Relaxed crystal structures

BiRuO5 (R-3c), relaxed in r2SCAN+rVV10:
{"group": "R-3c", "cell": {"a": 4.71, "c": 25.575}, "sites": [["Bi", "6b", 0, 0, 0], ["Ru", "6a", 0, 0, 0.25], ["O", "12c", 0, 0, 0.1769], ["O", "18e", 0.3732, 0, 0.25]]}

BiRuO5 (C2/c), relaxed in r2SCAN+rVV10:
{"group": "C2/c", "cell": {"a": 8.412, "b": 6.284, "c": 7.401, "beta": 112.35}, "sites": [["Ru", "4a", 0, 0, 0], ["Bi", "4e", 0, 0.5392, 0.25], ["O", "4e", 0, 0.9172, 0.25], ["O", "8f", 0.9545, 0.6995, 0.9448], ["O", "8f", 0.7754, 0.0542, 0.9164]]}

BiRuO5 (P-1), relaxed in r2SCAN+rVV10:
{"group": "P-1", "cell": {"a": 7.095, "b": 5.155, "c": 5.55, "alpha": 89.92, "beta": 107.29, "gamma": 113.83}, "sites": [["Ru", "2i", 0.2764, 0.3618, 0.2603], ["Bi", "2i", 0.2654, 0.8822, 0.7426], ["O", "2i", 0.0645, 0.0374, 0.2637], ["O", "2i", 0.1506, 0.5617, 0.3617], ["O", "2i", 0.2514, 0.4641, 0.9609], ["O", "2i", 0.425, 0.3107, 0.6114], ["O", "2i", 0.4103, 0.0989, 0.1421]]}

BiRuO5 (Cc), relaxed in r2SCAN+rVV10:
{"group": "Cc", "cell": {"a": 12.906, "b": 4.853, "c": 5.452, "beta": 104.27}, "sites": [["Ru", "4a", 0.142, 0.2604, 0.3], ["Bi", "4a", 0.8643, 0.2604, 0.2501], ["O", "4a", 0.0124, 0.0799, 0.2416], ["O", "4a", 0.1088, 0.5473, 0.4922], ["O", "4a", 0.9148, 0.6167, 0.1126], ["O", "4a", 0.2009, 0.0619, 0.6273], ["O", "4a", 0.7957, 0.0951, 0.8865]]}

BiRuO5 (C2/c), relaxed in r2SCAN+rVV10:
{"group": "C2/c", "cell": {"a": 14.478, "b": 7.565, "c": 8.312, "beta": 103.66}, "sites": [["Bi", "8f", 0.1026, -0.0153, 0.9173], ["Ru", "8f", 0.1377, 0.4308, 0.6982], ["O", "8f", 0.9516, 0.9648, 0.8577], ["O", "8f", 0.1092, 0.2946, 0.8508], ["O", "8f", 0.1361, 0.3149, 0.5145], ["O", "8f", 0.2532, 0.5012, 0.7698], ["O", "8f", 0.0545, 0.5893, 0.6463]]}

BiRuO5 (P-1), relaxed in r2SCAN+rVV10:
{"group": "P-1", "cell": {"a": 14.896, "b": 4.879, "c": 5.331, "alpha": 90.01, "beta": 73.88, "gamma": 91.82}, "sites": [["Bi", "2i", 0.0006, 0.7374, 0.7527], ["Bi", "2i", 0.3565, 0.3373, 0.1487], ["Ru", "2i", 0.2036, 0.2574, 0.6953], ["Ru", "2i", 0.1981, 0.7817, 0.1945], ["O", "2i", 0.0796, 0.4147, 0.843], ["O", "2i", 0.0757, 0.6093, 0.3432], ["O", "2i", 0.1529, 0.0633, 0.4432], ["O", "2i", 0.1545, 0.9597, -0.0654], ["O", "2i", 0.2454, 0.4582, -0.0306], ["O", "2i", 0.2483, 0.5643, 0.4374], ["O", "2i", 0.3239, 0.1478, 0.5462], ["O", "2i", 0.3206, 0.9336, 0.0688], ["O", "2i", 0.466, 0.7514, 0.4024], ["O", "2i", 0.4576, 0.7477, 0.6339]]}

BiRuO5 (P-1), relaxed in r2SCAN+rVV10:
{"group": "P-1", "cell": {"a": 14.532, "b": 4.838, "c": 5.442, "alpha": 90.37, "beta": 81.19, "gamma": 86.47}, "sites": [["Ru", "1a", 0, 0, 0], ["Ru", "1g", 0, 0.5, 0.5], ["Ru", "2i", 0.3956, 0.4714, 0.5067], ["Bi", "2i", 0.1806, 0.0021, 0.5022], ["Bi", "2i", 0.2207, 0.5458, 0.0142], ["O", "2i", 0.0481, 0.1817, 0.2798], ["O", "2i", 0.0383, 0.2917, 0.7722], ["O", "2i", 0.1184, 0.8199, 0.8846], ["O", "2i", 0.1275, 0.6154, 0.4079], ["O", "2i", 0.2638, 0.9046, 0.1552], ["O", "2i", 0.292, 0.7046, 0.6416], ["O", "2i", 0.3606, 0.2227, 0.7171], ["O", "2i", 0.3715, 0.4398, 0.212], ["O", "2i", 0.4762, 0.724, 0.571], ["O", "2i", 0.4774, -0.0895, 0.0501]]}

BiRuO5 (P-1), relaxed in r2SCAN+rVV10:
{"group": "P-1", "cell": {"a": 35.459, "b": 4.846, "c": 5.328, "alpha": 90.02, "beta": 93.03, "gamma": 91.1}, "sites": [["Ru", "1a", 0, 0, 0], ["Ru", "1g", 0, 0.5, 0.5], ["Ru", "2i", 0.1597, 0.5228, 0.7502], ["Ru", "2i", 0.1599, 0.0218, 0.2503], ["Ru", "2i", 0.3222, 1.0319, 0.5082], ["Ru", "2i", 0.32, 0.5556, 1.0018], ["Bi", "2i", 0.0799, 0.0108, 0.6253], ["Bi", "2i", 0.0799, 0.5115, 0.1254], ["Bi", "2i", 0.2404, 0.5268, 0.3766], ["Bi", "2i", 0.2398, 0.0391, 0.8727], ["Bi", "2i", 0.3843, 0.1064, 0.1031], ["O", "2i", 0.0191, 0.2007, 0.2995], ["O", "2i", 0.0191, 0.3046, 0.7995], ["O", "2i", 0.0492, 0.8524, 0.9623], ["O", "2i", 0.0492, 0.6616, 0.4623], ["O", "2i", 0.1105, 0.6694, 0.7876], ["O", "2i", 0.1106, 0.8612, 0.2877], ["O", "2i", 0.1408, 0.3221, 0.4501], ["O", "2i", 0.1407, 0.2177, 0.9507], ["O", "2i", 0.1788, 0.7232, 0.0488], ["O", "2i", 0.1788, 0.8276, 0.5502], ["O", "2i", 0.2089, 0.3737, 0.7123], ["O", "2i", 0.2092, 0.1823, 0.2124], ["O", "2i", 0.2719, 0.1924, 0.5416], ["O", "2i", 0.2707, 0.3871, 0.0386], ["O", "2i", 0.3017, 0.8411, 0.2081], ["O", "2i", 0.3022, 0.7343, 0.7013], ["O", "2i", 0.3392, 0.2295, 0.821], ["O", "2i", 0.3404, 0.3383, 0.2921], ["O", "2i", 0.3709, 0.9159, 0.4697], ["O", "2i", 0.3695, 0.7028, 0.9882], ["O", "2i", 0.4291, 0.5072, 0.464], ["O", "2i", 0.4249, 0.5039, 0.6869], ["O", "2i", 0.4601, 1.0047, 0.494], ["O", "2i", 0.4589, 1.0037, 0.7198], ["O", "2i", 0.5113, 0.5016, 0.9193]]}

BiRuO5 (P21), relaxed in r2SCAN+rVV10:
{"group": "P2_1", "cell": {"a": 8.081, "b": 5.077, "c": 5.544, "beta": 127.69}, "sites": [["Ru", "2a", 0.2039, 0, 0.0877], ["Bi", "2a", 0.2405, 0.4573, 0.633], ["O", "2a", 0.0755, 0.3555, 0.1416], ["O", "2a", 0.3996, 0.2142, 0.1671], ["O", "2a", 0.3156, 0.719, 1.0444], ["O", "2a", 0.0609, 0.1469, 0.6538], ["O", "2a", 0.257, 0.9151, 0.4316]]}

BiRuO5 (P21), relaxed in r2SCAN+rVV10:
{"group": "P2_1", "cell": {"a": 8.919, "b": 3.827, "c": 5.718, "beta": 86.68}, "sites": [["Bi", "2a", 0.1271, 0.25, 0.8252], ["Ru", "2a", 0.3515, 0.6728, 0.2664], ["O", "2a", 1.019, 0.2268, 0.1693], ["O", "2a", 0.2638, 0.7122, -0.007], ["O", "2a", 0.5399, 0.7368, 0.2657], ["O", "2a", 0.2232, 0.7245, 0.5027], ["O", "2a", 0.348, 0.2141, 0.2612]]}

BiRuO5 (P1), relaxed in r2SCAN+rVV10:
{"group": "P1", "cell": {"a": 5.237, "b": 5.442, "c": 6.456, "alpha": 76.91, "beta": 75.88, "gamma": 86.78}, "sites": [["Bi", "1a", 0, 0, 0], ["Bi", "1a", 0.1799, 0.3559, 0.2898], ["Ru", "1a", 0.0958, 0.6933, 0.6173], ["Ru", "1a", 0.5902, 0.1807, 0.6142], ["O", "1a", 0.0794, 0.7537, 0.3022], ["O", "1a", 0.1243, 0.6335, 0.9087], ["O", "1a", 0.3141, 0.0063, 0.5515], ["O", "1a", 0.4052, 0.1464, 0.9106], ["O", "1a", 0.4087, 0.4917, 0.5219], ["O", "1a", 0.5972, 0.5669, 0.026], ["O", "1a", 0.5992, 0.7293, 0.1297], ["O", "1a", 0.7907, 0.2169, 0.3087], ["O", "1a", 0.7987, 0.8933, 0.6892], ["O", "1a", 0.9111, 0.3742, 0.6426]]}

BiRuO5 (P-1), no spin, relaxed in r2SCAN+rVV10:
{"group": "P-1", "cell": {"a": 33.826, "b": 4.805, "c": 5.316, "alpha": 90.17, "beta": 95.59, "gamma": 92.02}, "sites": [["Ru", "1a", 0, 0, 0], ["Ru", "1g", 0, 0.5, 0.5], ["Ru", "2i", 0.1694, 0.5455, 0.7918], ["Ru", "2i", 0.1695, 0.0416, 0.292], ["Ru", "2i", 0.3402, 1.0815, 0.5944], ["Ru", "2i", 0.3378, 0.6118, 1.0932], ["Bi", "2i", 0.0841, 0.019, 0.6412], ["Bi", "2i", 0.0842, 0.5243, 0.141], ["Bi", "2i", 0.2528, 0.5653, 0.4381], ["Bi", "2i", 0.2541, 0.0739, 0.9395], ["Bi", "2i", 0.4073, 0.1919, 0.2041], ["O", "2i", 0.0193, 0.1999, 0.2993], ["O", "2i", 0.0191, 0.3096, 0.799], ["O", "2i", 0.0525, 0.8602, 0.9705], ["O", "2i", 0.0526, 0.6658, 0.4708], ["O", "2i", 0.1177, 0.6905, 0.8208], ["O", "2i", 0.1176, 0.8717, 0.3195], ["O", "2i", 0.1515, 0.3385, 0.4987], ["O", "2i", 0.1522, 0.2406, 1.0001], ["O", "2i", 0.1905, 0.7466, 0.0934], ["O", "2i", 0.1897, 0.8507, 0.5927], ["O", "2i", 0.2222, 0.4056, 0.7681], ["O", "2i", 0.2233, 0.2027, 0.2722], ["O", "2i", 0.2895, 0.2473, 0.6189], ["O", "2i", 0.2867, 0.4287, 0.1123], ["O", "2i", 0.3168, 0.892, 0.2932], ["O", "2i", 0.321, 0.7872, 0.791], ["O", "2i", 0.3583, 0.2907, 0.9138], ["O", "2i", 0.3594, 0.3966, 0.3876], ["O", "2i", 0.3894, 0.964, 0.5694], ["O", "2i", 0.3893, 0.7739, 1.1105], ["O", "2i", 0.4595, 0.5007, 0.6016], ["O", "2i", 0.4362, 0.5146, 0.7631], ["O", "2i", 0.4835, 0.8928, 0.7214], ["O", "2i", 0.4601, 0.8926, 0.8809], ["O", "2i", 0.5117, 0.4931, 0.921]]}

BiRuO5 (P-1), relaxed in r2SCAN+rVV10:
{"group": "P-1", "cell": {"a": 5.489, "b": 7.225, "c": 16.087, "alpha": 85.07, "beta": 81.7, "gamma": 68.14}, "sites": [["Bi", "2i", 0.0385, 0.1518, 0.3859], ["Bi", "2i", 0.2652, 0.5984, 0.3256], ["Bi", "2i", 0.3108, 0.0297, 0.7595], ["Ru", "2i", 0.1226, 0.5389, 0.7853], ["Ru", "2i", 0.3883, 0.778, 0.0499], ["Ru", "2i", 0.4077, 0.2185, 0.5368], ["O", "2i", 0.0129, 0.932, 0.3077], ["O", "2i", 0.0061, 0.6662, 0.2179], ["O", "2i", 0.0663, 0.633, 0.879], ["O", "2i", 0.1627, 0.3904, 0.6066], ["O", "2i", 0.1662, 0.3219, 0.2758], ["O", "2i", 0.1965, 0.949, 0.121], ["O", "2i", 0.2715, 0.0224, 0.5257], ["O", "2i", 0.2837, 0.8548, 0.9548], ["O", "2i", 0.3019, 0.6657, 0.7079], ["O", "2i", 0.2945, 0.2383, 0.9556], ["O", "2i", 0.2971, 0.3332, 0.4392], ["O", "2i", 0.3183, 0.7099, 0.4579], ["O", "2i", 0.3598, 0.5559, 0.0782], ["O", "2i", 0.4434, 0.3203, 0.7741], ["O", "2i", 0.4581, 0.958, 0.3557]]}
